Relaxed structures: amorphous Al38Hf35Ba27 oxide

A learned potential made each cell by melting and quenching, and DFT then relaxed it at 0 K.

A cell of the glass, with its volume free (Al16Ba11Hf14O63), relaxed in r2SCAN+rVV10:
104
Lattice="11.5589 0 0 0 11.5589 0 0 0 11.5589" pbc="T T T"
O 10.241 2.45 0.078
O 4.637 1.377 0.214
Hf 5.314 11.091 0.214
Al 3.457 2.693 0.362
O 2.753 8.001 0.749
O 9.235 9.237 0.764
O 7.327 4.915 0.921
O 4.984 6.414 0.893
O 5.485 9.077 1.016
O 0.569 0.43 1.066
O 4.648 3.727 1.269
O 0.414 8.766 1.402
Ba 8.87 0.45 1.607
O 6.971 2.287 1.587
O 10.74 5.406 1.629
O 3.714 10.818 1.778
Ba 7.402 7.49 1.954
Al 10.431 9.118 2.014
O 2.969 2.079 2.077
O 6.253 11.488 2.133
Hf 2.035 0.235 2.368
Hf 5.191 1.965 2.411
Al 1.894 8.356 2.359
Ba 11.557 3.151 2.506
Al 4.546 9.439 2.486
Hf 7.684 3.857 2.598
Ba 3.47 5.475 2.791
O 1.299 6.755 2.807
Al 11.168 6.338 3.052
O 9.231 2.775 3.215
O 3.63 8.132 3.215
O 10.134 7.81 3.335
O 1.733 9.927 3.269
O 10.065 10.341 3.259
O 7.526 5.59 3.576
O 5.924 3.555 3.779
O 5.604 9.59 3.93
Al 6.189 11.258 3.915
O 1.424 0.765 4.163
O 4.956 0.934 4.151
O 11.255 5.219 4.373
Al 10.094 9.175 4.563
O 7.497 0.045 4.99
O 4.37 6.136 5.022
Hf 6.22 5.24 5.091
Hf 4.617 8.177 5.17
Hf 1.575 10.582 5.214
O 6.605 7.351 5.359
O 0.047 9.236 5.482
O 3.193 9.607 5.679
Ba 9.665 2.408 5.765
O 8.771 9.161 5.754
Al 11.533 5.63 6.035
O 8.129 5.206 6.079
Hf 8.298 7.187 6.447
Al 8.176 10.776 6.378
O 10.329 6.984 6.495
Ba 5.347 1.593 6.68
O 11.512 4.054 6.74
O 1.242 6.75 6.659
O 1.174 0.176 6.918
O 5.713 4.422 6.888
Al 0.143 8.111 6.913
O 9.636 0.008 6.989
O 4.69 8.049 7.16
O 7.648 2.475 7.394
O 6.965 10.807 7.658
Ba 3.496 5.824 7.787
Hf 7.52 4.361 7.939
O 3.803 11.295 7.937
Al 2.372 0.714 8.155
O 7.584 6.616 8.185
O 0.15 9.327 8.156
Hf 11.15 11.259 8.249
O 2.845 2.394 8.262
Al 11.202 3.701 8.398
Hf 4.2 9.429 8.498
O 9.501 4.191 8.602
O 11.122 1.97 8.796
Al 7.265 10.136 9.242
O 8.743 9.273 9.277
O 0.971 4.413 9.363
O 3.117 8.005 9.447
O 6.003 8.866 9.417
O 1.387 0.195 9.506
Al 2.335 3.333 9.63
Al 6.806 7.29 9.566
Ba 8.397 1.686 9.708
O 6.89 4.112 9.849
O 5.328 6.413 9.972
O 10.467 11.38 10.177
O 3.732 4.014 10.509
O 10.707 7.453 10.548
O 4.087 10.07 10.555
O 6.939 11.231 10.595
Al 9.28 8.43 10.716
Ba 1.147 9.489 10.671
Hf 0.107 1.338 10.839
O 7.876 7.303 10.927
Ba 9.369 5.091 10.996
O 1.844 2.495 11.142
Hf 4.369 7.944 11.209
Hf 5.618 4.819 11.334
Ba 0.981 6.201 11.443

A cell of the glass, with its volume free (Al14Ba11Hf14O60), relaxed in r2SCAN+rVV10:
99
Lattice="11.259 0 0 0 11.259 0 0 0 11.259" pbc="T T T"
O 2.543 2.329 0.104
Ba 2.954 6.79 0.231
Ba 6.927 9.071 0.389
Hf 9.973 1.12 0.488
O 10.937 3.141 0.484
Hf 6.848 2.342 0.722
Hf 10.325 7.696 0.705
Hf 9.438 4.423 0.984
O 8.868 10.792 1.114
O 5.288 3.726 1.187
O 2.164 4.612 1.205
Ba 2.115 11.105 1.237
O 5.507 6.91 1.273
O 8.781 2.464 1.678
O 0.103 9.035 1.846
Hf 3.334 3.014 1.913
O 10.492 6.018 1.887
O 8.877 8.209 2.136
O 10.902 0.639 2.364
O 4.021 1.187 2.43
O 8.302 4.948 2.601
O 2.37 7.33 2.731
O 6.654 2.025 2.794
O 1.575 2.489 2.818
Hf 9.717 10.165 2.913
Al 8.381 2.193 3.407
Al 5.35 1.08 3.494
Hf 9.088 6.585 3.463
Al 0.175 1.836 3.569
Ba 6.002 4.892 3.625
Ba 1.329 5.142 3.579
Ba 4.749 8.314 3.687
Hf 1.191 8.621 3.699
O 8.662 0.5 3.842
O 3.695 3.833 3.849
O 2.69 9.918 3.751
O 5.938 10.729 3.779
O 10.051 2.978 3.873
O 7.302 7.035 4.298
O 10.811 7.299 4.283
O 11.143 10.109 4.345
O 8.45 9.434 4.68
Al 7.394 10.833 4.726
O 7.731 3.026 5.01
O 5.11 1.829 5.159
O 0.607 1.563 5.277
Al 9.336 3.769 5.317
O 9.482 5.505 5.276
Al 4.041 3.301 5.496
O 4.211 6.542 5.632
O 1.527 7.799 5.616
Ba 2.82 0.096 5.782
Hf 7.704 8.012 6.025
O 7.359 0.462 6.219
Al 6.64 2.107 6.18
O 5.923 8.906 6.187
O 5.266 4.247 6.322
O 0.806 4.932 6.252
Hf 11.018 6.676 6.316
Ba 10.181 10.942 6.486
O 2.804 2.759 6.588
Hf 0.745 2.914 6.759
O 9.952 3.082 6.766
Al 5.454 5.912 6.846
O 9.559 8.051 6.932
Hf 2.957 7.425 6.963
O 7.178 6.288 7.078
O 3.367 9.296 7.411
O 6.53 2.388 7.888
Al 5.64 8.636 7.947
O 0.481 1.558 8.146
O 1.292 7.129 8.149
O 4.746 7.075 8.054
O 10.157 5.994 8.207
O 7.427 8.754 8.195
O 0.461 9.982 8.483
Ba 8.47 3.816 8.73
Hf 8.616 7.3 8.931
Ba 7.235 0.198 8.952
O 2.795 0.328 9.007
Al 3.519 10.023 9.06
Al 1.02 0.281 9.173
Ba 4.09 2.717 9.197
Al 1.093 8.565 9.26
O 5.22 9.736 9.271
Al 0.063 5.878 9.549
O 1.145 4.547 9.77
O 7.156 6.592 10.041
O 4.553 5.106 10.099
O 2.53 9.081 10.144
O 8.538 1.746 10.486
O 0.482 7.421 10.478
O 9.196 8.453 10.454
O 0.252 0.372 10.734
O 9.843 5.727 10.691
O 5.823 1.135 10.907
Al 1.319 3.611 11.248
O 7.613 4.144 11.248
Hf 6 5.462 11.256

A cell of the glass, with its volume free (Al16Ba10Hf14O62), relaxed in r2SCAN+rVV10:
102
Lattice="11.3618 0 0 0 11.3618 0 0 0 11.3618" pbc="T T T"
O 1.204 11.255 0.017
O 7.204 0.439 0.129
O 5.842 6.517 0.13
Ba 10.251 0.855 0.26
O 0.726 5.864 0.44
O 3.475 9.839 0.372
Ba 8.184 8.979 0.464
O 2.486 3.292 0.798
O 0.617 8.463 0.845
Hf 0.472 3.935 0.997
O 9.992 3.165 1.331
Hf 1.625 10.012 1.44
O 5.095 4.431 1.58
Al 11.328 7 1.714
O 4.097 7.276 1.752
Al 7.265 0.494 1.891
Al 5.639 6.237 1.916
O 9.63 7.399 1.9
O 7.927 4.856 2.321
O 8.728 10.856 2.256
O 4.875 1.955 2.442
O 6.94 7.442 2.379
O 7.575 2.173 2.519
O 10.869 5.253 2.535
Hf 3.242 3.221 2.608
O 0.336 11.001 2.737
Al 8.398 6.531 2.778
O 6.103 10.862 2.782
O 1.08 3.285 2.996
Al 2.956 6.969 3.008
O 2.989 9.94 3.031
Hf 6.162 3.621 3.116
O 1.207 7.142 3.088
Hf 9.335 3.468 3.214
O 2.855 5.188 3.231
Hf 4.273 0.089 3.339
O 2.668 1.408 3.54
O 5.62 5.66 3.63
O 10.063 1.621 3.653
Hf 9.929 10.56 3.805
Hf 0.683 1.431 3.989
Hf 0.801 5.222 4.133
O 4.602 3.46 4.54
O 10.17 8.732 4.549
O 7.624 3.725 4.643
O 8.624 6.379 4.58
O 3.654 7.343 4.569
Ba 6.106 8.588 4.598
O 10.525 4.102 4.819
Hf 4.197 5.427 5.118
Ba 1.574 9.053 5.212
O 4.631 11.35 5.22
O 0.074 11.256 5.256
O 8.842 11.104 5.404
Al 9.904 7.287 5.513
Ba 6.94 1.268 5.569
O 2.181 4.809 5.645
O 0.18 6.512 5.629
Al 7.761 5.176 5.693
O 0.888 2.282 5.773
O 6.145 5.88 6.082
Al 10.897 3.288 6.334
Al 10.179 0.348 6.419
Ba 3.33 2 6.518
O 9.74 2.044 6.858
O 8.677 4.505 7.038
O 3.775 5.97 7.112
O 9.217 7.158 7.094
Hf 1.634 6.04 7.28
O 5.582 8.43 7.308
O 1.797 7.938 7.417
Al 5.352 6.689 7.451
O 0.126 4.263 7.68
O 10.449 10.788 7.823
O 6.951 2.226 7.866
Al 8.62 2.84 8.112
Al 5.925 9.629 8.54
O 7.488 10.43 8.526
Hf 9.53 5.839 8.561
O 2.345 2.38 8.73
O 5.902 5.915 8.875
Al 9.127 10.877 8.945
O 5.061 11.133 8.936
Al 1.085 3.517 9.045
O 11.34 6.674 9.127
O 1.989 5.082 9.196
O 8.779 1.265 9.32
O 9.121 4.001 9.368
Ba 0.659 9.374 9.355
Hf 6.649 0.977 9.523
O 8.378 6.721 9.969
Al 6.673 6.92 10.005
O 5.88 8.57 10.019
Al 1.303 6.34 10.231
O 5.596 2.411 10.324
Ba 4.248 4.486 10.3
O 9.78 10.076 10.317
O 2.753 7.334 10.369
O 0.275 3.198 10.543
Ba 3.358 1.011 10.657
Ba 7.723 3.787 11.328
Hf 4.241 8.141 11.279

A cell of the glass, with its volume free (Al14Ba11Hf14O60), relaxed in r2SCAN+rVV10:
99
Lattice="11.3744 0 0 0 11.3744 0 0 0 11.3744" pbc="T T T"
O 3.965 9.389 0.235
Ba 8.525 3.21 0.324
O 6.207 2.235 0.53
O 6.287 10.887 0.534
Ba 10.939 6.494 0.579
O 6.735 7.83 0.628
O 1.509 8.817 0.829
Hf 11.152 10.148 0.82
O 1.347 0.083 0.973
O 5.789 5.11 0.986
O 9.106 10.121 1.123
Hf 5.648 9.26 1.359
O 3.451 6.763 1.578
Hf 2.72 10.27 1.83
Hf 6.234 0.98 2.036
O 0.75 4.214 2.029
O 4.099 0.499 2.097
Al 4.569 5.569 2.139
Ba 7.789 6.01 2.571
O 8.152 1.036 2.653
O 9.354 3.522 2.705
O 10.897 9.152 2.733
O 10.547 0.317 2.921
O 3.697 4.282 2.9
O 4.294 9.155 2.906
Hf 8.771 10.316 3.002
O 6.589 10.295 3.117
Al 2.063 3.9 3.15
O 5.508 2.422 3.267
Al 10.871 4.315 3.315
O 10.382 6.033 3.305
Al 9.619 1.855 3.457
O 2.258 2.138 3.575
O 5.515 5.868 3.616
O 8.421 8.34 3.575
O 1.856 10.063 3.563
Al 3.973 1.513 3.728
Al 0.223 10.565 3.905
O 11.039 2.784 4.239
Hf 10.277 7.787 4.233
Al 5.161 9.951 4.246
Ba 2.983 7.372 4.411
O 1.38 4.796 4.523
Hf 5.215 4.066 4.641
O 4.582 0.139 4.678
Al 1.053 1.981 4.879
O 10.013 9.982 4.859
O 9.099 1.329 5.152
O 0.595 0.335 5.305
O 4.205 2.457 5.392
O 7.021 3.726 5.486
O 0.564 7.83 5.456
O 5.12 8.858 5.587
O 3.841 4.995 5.822
Al 7.802 2.235 5.992
Al 2.134 4.499 6.107
O 9.456 7.278 6.075
O 6.65 0.887 6.21
Al 4.846 1.095 6.313
O 1.664 2.758 6.342
Hf 10.104 11.322 6.37
Ba 7.399 8.667 6.673
Al 10.931 7.776 6.907
O 3.525 0.186 7.042
O 10.939 9.486 7.47
O 8.523 2.339 7.644
O 1.877 5.419 7.579
O 11.194 0.963 7.715
Hf 1.895 1.092 7.684
O 8.694 10.988 7.717
Ba 4.007 9.217 7.962
O 5.291 1.855 8.113
Hf 6.96 0.801 8.308
Ba 8.948 5.071 8.299
O 11.027 6.825 8.374
Ba 4.135 4.186 8.545
O 6.087 10.463 8.738
Al 1.293 6.43 8.857
O 7.319 7.132 8.863
O 2.404 2.269 9.042
O 1.962 10.859 9.029
Hf 9.857 1.384 9.184
O 1.921 8.12 9.164
Hf 0.471 9.621 9.235
O 8.069 1.056 9.999
O 10.394 3.062 9.963
O 6.354 4.374 9.976
O 4.571 6.908 10.164
Ba 8.156 9.599 10.238
O 10.785 11.253 10.287
Ba 4.219 0.669 10.396
O 1.647 5.969 10.529
Hf 6.609 6.341 10.531
O 10.769 8.767 10.73
O 3.814 3.298 11.046
O 8.51 5.78 11.202
Hf 2.959 7.488 11.175
Ba 1.376 2.715 11.324
Al 5.425 3.696 11.369

A cell of the glass, with its volume free (Al16Ba11Hf14O63), relaxed in r2SCAN+rVV10:
104
Lattice="11.5055 0 0 0 11.5055 0 0 0 11.5055" pbc="T T T"
Hf 10.574 8.771 0.616
Al 2.613 0.824 0.841
Ba 10.588 1.029 0.75
O 9.862 3.995 0.795
O 10.898 6.768 0.816
O 4.572 5.91 0.913
O 1.129 8.865 0.896
O 1.987 2.533 0.964
O 8.755 10.266 0.985
O 7.31 4.404 1.41
O 1.245 0.116 1.764
Ba 5.093 2.903 1.79
O 6.623 9.157 1.899
O 3.829 0.557 2.122
Hf 5.009 10.425 2.088
Al 8.882 4.559 2.165
Al 1.011 9.974 2.269
Ba 1.124 4.977 2.429
O 3.76 8.906 2.372
O 10.772 9.651 2.376
Al 8.158 10.933 2.528
O 6.527 0.32 2.605
Ba 6.289 6.732 2.708
O 9.343 0.728 2.907
O 8.957 6.03 3.075
O 9.394 3.556 3.507
O 2.402 6.927 3.787
O 1.586 9.871 3.932
O 4.209 4.162 4.037
Al 9.162 1.95 4.098
O 0.957 3.23 4.163
O 7.843 10.274 4.169
Ba 2.377 1.057 4.305
Hf 3.219 8.789 4.313
O 4.731 10.339 4.302
O 7.001 4.674 4.642
Ba 10.182 9.176 4.728
Hf 6.358 11.495 4.684
O 7.605 1.713 4.915
Hf 8.936 5.123 4.928
Hf 3.539 5.833 5.021
O 4.738 7.393 4.991
O 4.959 1.574 5.373
Hf 5.627 3.542 5.452
Al 0.048 3.212 5.616
O 9.148 6.987 5.572
O 10.057 2.139 5.676
O 10.786 4.793 5.984
O 9.579 10.947 6.391
O 4.705 4.954 6.542
O 2.289 6.377 6.476
O 2.663 9.102 6.529
Hf 8.581 0.96 6.725
O 3.03 0.458 6.84
O 6.684 11.476 6.752
O 1.057 2.563 6.95
O 11.108 8.241 6.976
O 8.5 4.876 7.063
O 6.302 2.896 7.304
Hf 9.962 6.496 7.324
Hf 4.984 0.971 7.447
Ba 5.686 7.433 7.511
Hf 1.362 7.721 7.607
Al 2.718 10.406 7.739
Al 1.966 1.509 8.103
Al 7.292 4.159 8.108
Ba 2.546 4.633 8.201
O 0.218 6.179 8.394
O 8.536 7.426 8.366
O 3.713 2.246 8.467
O 1.355 11.355 8.549
O 8.919 0.881 8.664
Ba 10.667 3.365 8.681
Ba 9.637 9.84 8.68
O 4.255 10.736 8.658
O 6.753 5.508 9.144
O 1.893 8.987 9.114
O 8.187 3.166 9.194
O 3.998 6.543 9.334
O 5.835 1.161 9.434
O 1.328 2.316 9.62
Al 7.581 0.849 9.856
Al 4.637 2.549 10.027
Al 8.068 6.795 9.961
O 7.47 10.597 10.01
Al 1.272 10.391 10.066
O 9.19 5.419 10.327
Al 4.398 11.307 10.365
O 3.518 3.969 10.504
Hf 5.136 5.558 10.602
O 11.164 10.233 10.714
O 5.931 3.577 10.756
O 6.53 7.344 10.826
Al 1.877 3.341 10.941
O 0.646 4.6 10.939
O 8.924 8.164 10.903
O 2.637 10.975 11.01
Hf 7.975 3.64 11.101
O 4.081 1.378 11.206
O 8.09 1.692 11.354
Al 10.639 5.371 11.366
Ba 3.226 8.079 11.467
Hf 7.238 9.286 11.466
O 5.203 10.21 11.504

A cell of the glass, with its volume free (Al16Ba11Hf14O63), relaxed in r2SCAN+rVV10:
104
Lattice="11.5069 0 0 0 11.5069 0 0 0 11.5069" pbc="T T T"
O 5.015 8.963 0.098
Ba 6.996 10.755 0.153
O 0.897 0.091 0.297
O 11.475 2.956 0.414
Al 2.742 5.69 0.355
O 8.572 3.677 0.543
O 3.001 3.974 0.547
O 1.033 5.982 0.579
O 8.022 6.25 0.649
Al 8.764 7.83 0.853
O 10.428 7.285 1.031
Ba 5.905 2.734 1.203
O 10.176 10.583 1.319
Hf 2.91 11.322 1.319
O 3.742 6.544 1.523
O 2.542 9.134 1.508
Al 11.434 0.204 1.736
Al 4.343 8.836 1.691
Al 11.47 6.228 1.963
O 7.349 0.816 2.124
O 3.132 1.64 2.071
Al 2.724 3.324 2.135
Al 11.252 3.285 2.089
O 8.172 8.869 2.108
O 4.549 10.598 2.198
O 6.266 5.168 2.278
O 10.469 4.837 2.437
Hf 8.268 5.067 2.442
O 10.681 1.624 2.592
Al 9.498 9.769 2.786
O 1.189 11.051 2.79
O 1.215 3.447 3.016
O 5.204 8.082 3.037
Hf 4.799 6.141 3.14
Hf 1.208 8.906 3.082
O 3.876 4.124 3.195
O 0.981 6.885 3.204
Hf 8.77 1.327 3.339
O 8.097 3.33 3.423
O 10.828 9.023 3.631
O 8.895 10.928 3.949
O 8.304 6.282 4.005
Ba 6.267 10.356 4.002
O 5.824 2.03 4.539
Al 4.619 3.271 4.547
Ba 1.556 1.143 4.73
O 2.062 9.145 4.799
O 5.71 4.603 5.05
Ba 1.394 5.174 5.121
O 3.848 6.587 5.101
O 8.801 1.772 5.327
Hf 7.314 3.068 5.532
O 3.299 3.016 5.626
Al 7.932 6.409 5.683
Al 5.022 5.772 6.161
O 4.999 9.455 6.237
O 6.329 6.965 6.262
Hf 3.171 8.501 6.304
Ba 11.096 8.847 6.405
O 8.084 4.803 6.467
O 0.204 11.422 6.467
O 8.859 7.325 6.867
O 10.903 4.808 7.147
O 1.867 7.085 7.062
O 6.88 2.229 7.277
Al 5.796 8.3 7.297
Al 3.324 2.877 7.385
O 2.562 1.223 7.5
O 4.383 4.933 7.529
O 2.465 9.919 7.538
Ba 9.62 1.039 7.679
Al 1.455 11.378 7.673
O 2.053 4.024 7.837
O 4.295 7.59 7.983
Hf 9.236 5.433 8.103
Ba 4.915 0.028 8.408
Al 0.419 4.255 8.423
Hf 2.858 5.955 8.413
O 6.792 9.069 8.467
O 4.446 2.573 8.708
O 9.777 10.039 8.72
O 10.35 7.189 8.788
Hf 8.658 8.371 8.896
O 11.264 2.825 9.125
Hf 6.407 2.973 9.133
O 8.49 3.64 9.146
O 0.745 11.288 9.251
O 1.003 5.622 9.391
O 7.879 6.364 9.363
O 6.525 1.366 10.157
Ba 2.709 9.168 10.164
O 9.977 5.152 10.344
O 3.254 6.387 10.322
Ba 2.033 2.066 10.36
O 9.724 0.85 10.53
Hf 10.876 10.607 10.483
O 6.408 4.37 10.596
Hf 11.27 6.762 10.557
O 0.233 8.745 10.586
Hf 9.927 2.838 10.689
Ba 5.725 6.869 10.664
Al 8.138 5.014 10.78
O 8.652 8.725 10.859
O 3.578 0.008 10.984
